Relaxed point defects in NiSb23O37H5 (P1)

Each is one defect in a periodic cell, named by the atoms that it adds and removes. Nearby atoms may have rearranged, and its site needn't be the most stable one. Unless it was free, the lattice is the bulk crystal's, which may come from another functional.

H in place of one Sb atom (H11Ni2O74Sb45, charge -4), loosely relaxed in r2SCAN+rVV10:
132
Lattice="-7.7461 -11.082 -0.0222 3.8555 -5.5059 11.7497 -7.7733 11.1014 0.0639" pbc="T T T"
O -4.063 -0.873 0.041
Sb -13.63 1.046 0.066
O -7.842 8.353 0.196
H -10.936 -1.252 0.499
H -3.204 -0.886 0.535
H -4.975 -2.045 0.898
O -1.613 -0.176 1.032
H -13.263 -2.006 1.153
O -14.221 -0.467 1.196
O -5.507 -2.781 1.308
O -10.322 -2.708 1.333
O -13.02 -2.917 1.443
O -2.316 -2.84 1.437
O -6.359 0.013 1.437
O -9.197 0.082 1.409
H -11.253 -2.904 1.61
Sb -0.405 -1.557 1.721
Sb -7.811 -1.278 1.761
Sb -7.658 -6.911 2.197
Sb -3.825 -6.845 2.189
H -2.874 -3.13 2.239
Sb -7.763 4.22 2.229
Sb -3.875 4.302 2.186
H -4.868 -0.672 2.318
O -9.116 -8.242 2.474
O -2.345 -5.551 2.483
O -5.287 -5.54 2.508
O -9.207 2.884 2.533
O -6.32 2.867 2.494
O -6.236 -8.234 2.555
O -10.174 -5.485 2.554
H -13.252 -0.808 2.575
O -5.339 5.589 2.556
H -4.014 -1.798 3.045
O -4.216 -0.833 3.025
H -2.642 -4.801 3.073
H -12.262 -1.819 3.307
O -12.775 -0.989 3.421
O -3.58 -3.446 3.615
O -7.64 -10.304 3.937
Sb -5.366 -4.085 3.912
Sb -1.731 1.523 3.936
O -7.78 -6.117 4.003
O -11.633 -3.459 3.997
O -7.755 0.76 3.988
Sb -9.567 1.576 3.984
Sb -5.929 1.61 4.01
O -3.876 3.488 4.008
O -7.66 4.985 4.038
Sb -5.844 -9.449 4.104
O -3.759 -7.523 4.069
Sb -9.822 -4.253 4.081
Sb -5.719 6.826 4.073
O -9.204 -8.269 5.401
O -5.017 -5.369 5.447
O -6.329 -8.14 5.49
O -10.181 -5.598 5.513
O -9.182 2.831 5.46
O -6.316 2.889 5.461
O -5.259 5.576 5.542
Sb -7.831 -6.911 5.824
Sb -3.688 -6.761 5.923
O -2.059 -5.693 5.928
Sb -3.923 4.17 5.873
Sb -7.862 4.262 5.874
Sb -3.647 -1.418 5.977
Sb 0.158 -1.177 6.012
Sb -7.739 -1.108 5.997
Sb -11.581 -1.406 6.14
O -5.177 -2.675 6.283
O -1.397 0.073 6.334
O -6.247 0.153 6.343
O -6.211 -10.867 6.413
O -10.157 -2.771 6.437
O -2.218 -2.716 6.364
O -13.072 -2.653 6.486
O -9.215 0.151 6.455
Sb -1.916 -4.087 7.73
Sb -5.588 -3.988 7.708
O -7.823 -8.908 7.811
O -7.68 -1.926 7.801
O -3.734 -0.68 7.83
Sb -1.911 1.352 7.757
Sb -5.888 1.473 7.774
O -3.788 -11.772 7.918
Sb -1.812 -9.663 7.865
Sb -5.949 -9.573 7.913
Ni -3.871 -8.268 7.863
O -3.779 -4.758 7.868
Sb -9.777 -4.053 7.946
Sb 2.042 -4.046 7.933
O 0.089 -1.891 7.853
O -7.745 2.187 7.89
Ni -3.854 2.809 7.896
O -11.627 -4.739 8.065
O -5.305 -2.705 9.216
O -6.234 0.167 9.227
O -6.265 -10.929 9.323
O -2.306 -2.761 9.302
O -9.179 0.101 9.334
O -1.46 0.159 9.281
O -5.317 -13.776 9.357
O -10.023 -2.687 9.374
Sb -3.783 -1.495 9.643
Sb -7.653 -1.167 9.623
Sb -3.765 -12.575 9.71
Sb -0.004 -1.154 9.669
Sb -7.905 -6.893 9.838
Sb -3.886 -6.829 9.839
Sb 0.016 -6.956 9.876
O 1.729 -5.255 9.947
Sb -3.838 4.161 9.981
O -9.652 -5.462 10.086
O -6.445 -8.304 10.201
O -1.481 -8.347 10.219
O -5.317 -5.497 10.153
O -2.41 -5.597 10.284
O -9.376 -8.137 10.415
O -6.274 2.905 10.411
O -3.799 -14.759 11.492
Sb 2.021 -4.125 11.541
Sb -1.844 -9.677 11.634
Sb -5.982 -9.548 11.65
Sb -5.712 -4.227 11.645
O -3.884 -3.431 11.645
O -7.787 -10.386 11.727
O -0.005 -10.361 11.736
O -4.067 -7.575 11.67
O -7.621 -6.148 11.689
Sb -2.08 -4.244 11.71
Sb -1.929 1.437 11.717
Sb -5.873 1.468 11.739

H in place of one O atom (H11Ni2O73Sb46, charge -2, atomic moments summing to 0.5 μB), loosely relaxed in r2SCAN+rVV10:
132
Lattice="-7.7461 -11.082 -0.0222 3.8555 -5.5059 11.7497 -7.7733 11.1014 0.0639" pbc="T T T"
O -3.781 -4.93 0.015
O -11.7 -0.756 0.032
H -3.2 -1.001 0.492
H -10.882 -0.939 0.544
H -4.992 -1.985 0.827
H -12.777 -1.991 0.898
O -12.937 -2.853 1.348
O -5.237 -2.809 1.321
O -9.265 -0.029 1.345
O -1.531 0.009 1.319
O -10.116 -2.901 1.438
O -2.323 -2.887 1.385
O -6.342 -0.08 1.444
O -14.152 -0.041 1.44
H -11.074 -2.977 1.646
H -3.265 -2.953 1.645
Sb -7.854 -1.323 1.766
Sb -0.149 -1.302 1.753
Sb -7.793 -6.971 2.119
Sb -3.881 -6.834 2.176
Sb -7.783 4.096 2.203
Sb -3.899 4.222 2.215
O -9.242 -8.297 2.434
H -12.886 -0.716 2.443
H -4.853 -0.683 2.359
O -6.316 -8.251 2.454
O -10.152 -5.595 2.538
O -2.381 -5.593 2.539
O -5.312 -5.47 2.473
O -9.217 2.758 2.484
O -6.284 2.825 2.54
O -5.312 5.585 2.522
O -4.133 -0.842 3
H -12.085 -1.878 3.146
H -4.064 -1.808 3.113
O -12.387 -0.955 3.254
O -7.755 -10.353 3.915
O -7.766 -6.156 3.938
O -3.809 -3.464 3.916
Sb -5.927 -9.514 3.961
O -3.945 -7.565 4.022
Sb -9.775 -4.288 3.99
Sb -1.997 -4.293 3.985
Sb -5.651 -4.192 3.967
O -11.596 -3.514 3.96
O -7.766 0.713 3.957
Sb -9.603 1.482 4.042
Sb -5.953 1.539 4.035
Sb -1.842 1.505 3.952
O -7.734 4.931 4.008
Sb -5.686 6.812 4.048
O -3.896 3.472 4.06
O -9.232 -8.251 5.37
O -6.363 -8.23 5.402
O -9.222 2.885 5.356
O -10.135 -5.566 5.49
O -5.335 -5.462 5.461
O -2.423 -5.518 5.493
O -6.308 2.861 5.464
O -5.282 5.556 5.537
Sb -7.808 -6.933 5.78
Sb -3.898 -6.809 5.859
Sb -7.792 4.105 5.889
Sb -3.855 4.229 5.888
Sb -11.55 -1.367 6.022
Sb 0.058 -1.122 5.995
Sb -3.823 -1.38 6.074
Sb -7.866 -1.075 6.086
O -9.43 0.144 6.206
O -6.247 -10.887 6.361
O -13.072 -2.667 6.375
O -10.104 -2.711 6.386
O -5.287 -2.692 6.377
O -2.344 -2.697 6.358
O -1.459 0.13 6.406
O -6.403 0.236 6.498
O -3.767 -11.8 7.832
Sb -5.931 -9.548 7.792
O -7.82 -8.861 7.85
Ni -3.948 -8.21 7.834
O -3.808 -4.753 7.843
Sb -5.635 -4.008 7.817
Sb -1.98 -4.007 7.805
Sb 2.104 -3.969 7.798
O 0.059 -1.917 7.811
O -11.582 -4.692 7.889
Sb -9.759 -3.921 7.914
O -7.865 -1.834 7.94
O -3.787 -0.682 7.922
Sb -1.883 1.392 7.872
Sb -5.968 1.552 7.909
O -7.63 2.581 7.928
Ni -3.861 2.841 7.901
Sb -2.116 -9.813 8.039
O -6.223 -10.898 9.242
O -5.328 -13.761 9.287
O -5.221 -2.751 9.301
O -2.268 -2.749 9.335
O -1.436 0.114 9.33
O -10.146 -2.701 9.44
O -6.364 0.253 9.391
Sb 0.092 -1.165 9.636
Sb -3.839 -12.476 9.69
Sb -0.032 -7.085 9.723
Sb -3.754 -1.492 9.721
Sb -3.964 -6.852 9.835
Sb -7.611 -1.278 9.841
H -9.082 -0.293 9.825
Sb -7.797 -6.978 9.891
Sb -3.895 4.252 9.917
O -1.408 -8.411 10.245
O -2.443 -5.633 10.249
O -5.378 -5.505 10.243
O 2.461 -5.508 10.191
O -9.228 -8.3 10.294
O -6.329 -8.242 10.301
O -10.148 -5.57 10.302
O -6.264 2.876 10.328
Sb -5.851 -9.617 11.634
Sb 2.076 -4.173 11.625
O -3.852 -14.505 11.698
O -7.679 -10.439 11.705
Sb -1.783 -9.7 11.697
O -3.953 -7.655 11.675
O -0.124 -6.325 11.677
Sb -2.003 -4.368 11.72
Sb -5.631 -4.137 11.703
O -3.783 -3.457 11.698
Sb -1.775 1.39 11.695
Sb -5.877 1.461 11.651
O -3.929 3.461 11.744
Sb -9.83 -4.25 11.777

One interstitial H atom (H26Ni5O185Sb115, charge +1), loosely relaxed in r2SCAN+rVV10:
331
Lattice="-11.6016 -5.5761 -11.7719 11.6638 5.4865 -11.7914 15.5329 -11.1111 -0.0847" pbc="T T T"
H 2.777 -2.079 -22.673
O 14.07 -11.181 -22.323
O 5.451 -2.981 -22.156
O 2.608 -2.94 -22.227
O 1.456 -0.149 -22.119
H 4.492 -3.034 -21.942
Sb -0.075 -1.375 -21.79
Sb 7.817 -7.087 -21.482
Sb 11.714 -6.947 -21.44
O 14.112 -8.4 -21.176
H 2.916 -0.777 -21.184
O 9.285 -8.375 -21.136
O 5.426 -5.682 -21.071
O 10.273 -5.601 -21.128
O 3.608 -0.953 -20.517
H 3.699 -1.921 -20.447
O 15.573 -10.482 -19.694
Sb 13.745 -9.688 -19.693
Sb 17.4 -9.664 -19.656
O 7.831 -6.278 -19.66
Sb 9.648 -9.656 -19.643
O 11.694 -7.706 -19.593
Sb 5.807 -4.385 -19.621
Sb 9.93 -4.35 -19.619
Sb 2.164 -4.345 -19.602
O 3.991 -3.588 -19.631
O 6.365 -8.374 -18.219
O 9.268 -8.359 -18.183
O 14.12 -8.384 -18.229
O 17.019 -8.37 -18.192
O 13.178 -5.669 -18.106
O 2.512 -5.632 -18.113
O 5.425 -5.647 -18.109
O 10.277 -5.633 -18.132
Sb 7.806 -7.072 -17.826
Sb 15.558 -7.084 -17.827
Sb 11.707 -6.959 -17.765
Sb 3.963 -6.939 -17.754
Sb 11.777 -12.582 -17.589
Sb 7.861 -12.349 -17.616
Sb 3.993 -1.486 -17.517
Sb 11.749 -1.498 -17.53
Sb 7.83 -1.25 -17.546
Sb 0.085 -1.241 -17.531
O 6.375 -11.073 -17.209
O 9.334 -11.051 -17.237
O 14.134 -11.075 -17.213
O -5.246 -2.773 -17.193
O -2.284 -2.789 -17.177
O 2.505 -2.785 -17.204
O 5.466 -2.798 -17.181
O 10.259 -2.798 -17.223
O 13.221 -2.817 -17.211
O 9.31 0.043 -17.177
O 1.565 0.053 -17.155
O 6.35 0.034 -17.148
O 7.882 -13.147 -15.8
Sb 5.988 -9.789 -15.763
Sb 9.687 -9.76 -15.788
Sb 13.742 -9.785 -15.774
Sb 17.436 -9.752 -15.799
Sb 1.901 -9.734 -15.778
O 7.831 -9 -15.754
O 15.584 -8.997 -15.769
Ni 3.952 -8.368 -15.758
Ni 11.713 -8.363 -15.751
Ni 19.474 -8.37 -15.769
Sb 9.904 -4.088 -15.757
Sb 17.66 -4.106 -15.764
O 15.617 -2.044 -15.752
O 3.991 -11.857 -15.722
O 11.759 -11.86 -15.741
O 0.047 -8.982 -15.738
O 19.487 -4.858 -15.749
O -3.78 -4.822 -15.695
O 3.971 -4.848 -15.721
O 11.728 -4.848 -15.719
Sb -5.608 -4.063 -15.726
Sb -1.949 -4.074 -15.705
Sb 2.145 -4.079 -15.746
Sb 5.805 -4.107 -15.743
Sb 13.558 -4.101 -15.737
O 0.114 -2.036 -15.712
O 7.849 -2.045 -15.727
O 4 -0.794 -15.661
O 11.739 -0.776 -15.686
Sb 5.968 1.316 -15.695
Sb 9.662 1.35 -15.741
O 7.808 2.101 -15.697
O 5.5 -13.91 -14.28
O 6.387 -11.081 -14.308
O 9.333 -11.057 -14.332
O 14.138 -11.072 -14.315
O 1.537 -11.011 -14.295
O 18.022 -2.834 -14.264
O 14.111 0.018 -14.262
O 1.562 0.056 -14.257
O 9.322 0.054 -14.277
O 5.473 -2.889 -14.167
O -5.258 -2.799 -14.213
O -2.276 -2.798 -14.206
O 2.515 -2.841 -14.207
O 10.25 -2.823 -14.241
O 13.236 -2.826 -14.236
O 6.359 0.01 -14.246
Sb 7.879 -12.387 -13.975
Sb 4.014 -12.644 -13.913
Sb 11.769 -12.638 -13.928
Sb 4.004 -1.552 -13.855
Sb 11.75 -1.552 -13.875
Sb 0.094 -1.258 -13.893
Sb 7.874 -1.265 -13.91
Sb 15.605 -1.277 -13.93
Sb 7.795 -7.145 -13.759
Sb 23.316 -7.13 -13.757
Sb 3.898 -6.951 -13.754
Sb 0.004 -7.103 -13.722
Sb 15.55 -7.116 -13.733
Sb 19.443 -6.954 -13.743
Sb -3.843 -6.928 -13.668
Sb 11.681 -6.947 -13.728
O 6.348 -8.445 -13.359
O 2.473 -5.624 -13.385
O 10.228 -5.637 -13.379
O 17.998 -5.632 -13.403
O -1.414 -8.416 -13.294
O 9.274 -8.382 -13.333
O 14.108 -8.422 -13.335
O 17.03 -8.372 -13.339
O 1.506 -8.345 -13.332
O -2.348 -5.676 -13.273
O 5.396 -5.704 -13.336
O 13.165 -5.692 -13.316
O 20.934 -5.699 -13.345
O -5.284 -5.606 -13.331
O 6.342 2.67 -13.275
O 9.262 2.729 -13.271
Sb 1.935 -9.752 -12.011
Sb 6.038 -9.824 -11.96
Sb 9.702 -9.737 -11.953
Sb 17.459 -9.73 -11.963
Sb 5.784 -4.346 -11.955
Sb 9.908 -4.263 -11.951
Sb 17.68 -4.259 -11.967
Sb 2.149 -4.249 -11.962
Sb 5.789 -15.478 -11.851
O 4 -14.604 -11.914
O 7.883 -10.562 -11.898
O 15.638 -10.548 -11.899
Sb -1.723 -9.757 -11.861
Sb 13.796 -9.794 -11.934
O 3.88 -7.749 -11.928
O 11.622 -7.737 -11.901
O 19.396 -7.745 -11.918
O 7.687 -6.392 -11.883
O 15.483 -6.372 -11.859
O 23.246 -6.386 -11.883
O -0.034 -6.337 -11.856
Sb 21.301 -4.412 -11.851
Sb -5.605 -4.23 -11.901
O 11.733 -3.535 -11.877
O 19.512 -3.534 -11.915
Sb 6.026 1.307 -11.867
Sb 13.776 1.304 -11.882
Sb 9.689 1.372 -11.894
O 0.116 -10.52 -11.848
O -3.873 -7.712 -11.839
O -7.791 -6.343 -11.787
Sb -1.985 -4.377 -11.788
Sb 13.526 -4.399 -11.829
O 3.99 -3.559 -11.84
O -3.774 -3.509 -11.84
O 7.867 0.549 -11.834
O 15.617 0.545 -11.849
O 11.62 3.359 -11.847
H 8.472 -6.558 -11.317
H 24.037 -6.557 -11.325
H 0.757 -6.505 -11.302
H 16.274 -6.543 -11.302
H -7.002 -6.524 -11.231
H 6.682 -7.647 -10.998
H 14.394 -7.598 -10.959
H 22.159 -7.609 -10.976
H -1.11 -7.559 -10.911
O 6.439 -8.483 -10.537
O 14.22 -8.457 -10.509
O -1.246 -8.423 -10.461
O 1.666 -8.446 -10.465
O -5.362 -5.567 -10.462
O 2.396 -5.604 -10.533
O 10.13 -5.6 -10.502
O 17.916 -5.601 -10.532
O 9.284 -8.496 -10.436
O 17.066 -8.496 -10.434
O 5.273 -5.682 -10.431
O 13.057 -5.672 -10.395
O 20.833 -5.682 -10.418
O 6.455 2.643 -10.442
O 9.294 2.602 -10.364
O -2.432 -5.648 -10.341
H 8.329 -8.587 -10.219
H 16.107 -8.55 -10.22
H 0.73 -8.437 -10.166
Sb 3.631 -7.027 -10.096
Sb 11.534 -6.903 -10.073
Sb 19.303 -6.908 -10.088
H 8.335 2.547 -10.15
Sb -3.972 -6.865 -10.012
H 6.084 -6.037 -9.958
Sb 3.907 -12.575 -9.701
Sb 11.667 -12.586 -9.728
Sb 7.796 -12.46 -9.667
Sb 11.658 -1.492 -9.684
Sb 15.545 -1.373 -9.655
Sb 3.882 -1.479 -9.642
Sb 7.778 -1.36 -9.607
Sb 0.024 -1.349 -9.601
H 14.521 -6.299 -9.471
H 22.292 -6.306 -9.491
O 5.372 -13.866 -9.354
O 6.356 -11.116 -9.352
O 14.121 -11.114 -9.375
H -0.923 -6.26 -9.425
O 10.196 -2.806 -9.359
O 17.959 -2.824 -9.394
O 1.527 -11.159 -9.287
O 9.262 -11.171 -9.314
O -5.332 -2.781 -9.323
O -2.402 -2.766 -9.292
O 2.431 -2.801 -9.337
O 5.353 -2.763 -9.281
O 13.116 -2.791 -9.334
O 9.266 -0.097 -9.259
O 6.349 -0.009 -9.294
O 14.107 -0.028 -9.334
O 1.513 -0.085 -9.246
O 7.345 -6.551 -9.027
O -0.184 -6.451 -8.815
O 15.215 -6.464 -8.803
O 22.986 -6.473 -8.824
H 7.516 -7.469 -8.704
H -0.187 -7.416 -8.666
H 15.309 -7.431 -8.722
H 23.08 -7.441 -8.745
H 7.769 -5.947 -8.396
O 3.923 -11.77 -7.872
O 11.681 -11.774 -7.906
Sb 5.995 -9.863 -7.856
Sb 9.634 -9.868 -7.869
Sb 13.772 -9.859 -7.871
Sb 17.411 -9.887 -7.881
O 0.094 -9.075 -7.866
O 15.596 -9.097 -7.912
O 7.813 -9.045 -7.914
O 11.656 -4.883 -7.874
O 19.422 -4.9 -7.91
Sb 9.851 -4.069 -7.868
Sb 17.594 -4.107 -7.906
O 11.677 -0.695 -7.858
O 7.785 -13.208 -7.816
Sb 1.902 -9.892 -7.805
O -3.873 -4.863 -7.842
O 3.891 -4.854 -7.836
Sb -5.699 -4.062 -7.833
Sb 2.06 -4.065 -7.837
Sb 13.491 -4.067 -7.842
Sb -2.047 -4.048 -7.802
Sb 5.694 -4.013 -7.773
O 0.012 -2.107 -7.751
O 7.768 -2.12 -7.753
O 15.527 -2.128 -7.804
O 3.905 -0.672 -7.822
Sb 9.65 1.212 -7.815
Sb 6.009 1.255 -7.793
O 7.836 2.008 -7.84
O 6.374 -11.125 -6.364
O 9.257 -11.133 -6.365
O 14.127 -11.141 -6.383
O 2.433 -2.756 -6.383
O 10.203 -2.776 -6.416
O 13.096 -2.782 -6.376
O -5.324 -2.75 -6.379
O -2.426 -2.756 -6.339
O 5.326 -2.739 -6.32
O 1.505 -0.052 -6.293
O 9.274 -0.061 -6.31
O 6.361 -0.031 -6.308
Sb 11.656 -12.566 -6.073
Sb 7.814 -12.443 -5.994
Sb 11.65 -1.474 -6.021
Sb 3.856 -1.443 -5.983
Sb 0.038 -1.339 -5.927
Sb 7.805 -1.337 -5.93
Sb 15.604 -7.004 -5.798
Sb 11.679 -6.754 -5.82
Sb 3.926 -6.734 -5.775
Sb 7.831 -7.01 -5.736
O 14.112 -8.302 -5.487
O 17.075 -8.323 -5.479
O 6.345 -8.294 -5.439
O 9.305 -8.311 -5.444
O 2.443 -5.456 -5.372
O 10.186 -5.477 -5.416
O 13.154 -5.464 -5.439
O 5.408 -5.436 -5.405
O 15.587 -10.352 -3.988
Sb 9.655 -9.606 -3.977
Sb 13.761 -9.595 -4.02
Sb 17.42 -9.608 -4.01
O 11.707 -7.547 -4.003
Sb 9.806 -4.196 -3.954
Sb 5.747 -4.137 -3.951
O 7.833 -6.27 -3.916
Sb 2.052 -4.172 -3.921
O 3.894 -3.385 -3.923
Ni 7.79 -2.76 -3.927
Ni 0.03 -2.747 -3.911
O 9.344 -8.318 -2.485
O 14.11 -8.326 -2.511
O 10.204 -5.493 -2.507
O 5.4 -5.442 -2.501
Sb 11.695 -6.792 -2.181
Sb 7.856 -7.057 -2.099
Sb 3.872 -1.505 -1.89
Sb 0.003 -1.337 -1.882
O 14.091 -11.129 -1.629
O 2.434 -2.817 -1.494
O 5.355 -2.762 -1.496
O 1.497 -0.087 -1.48
Sb 13.771 -9.753 -0.199
Sb 5.775 -4.127 -0.123
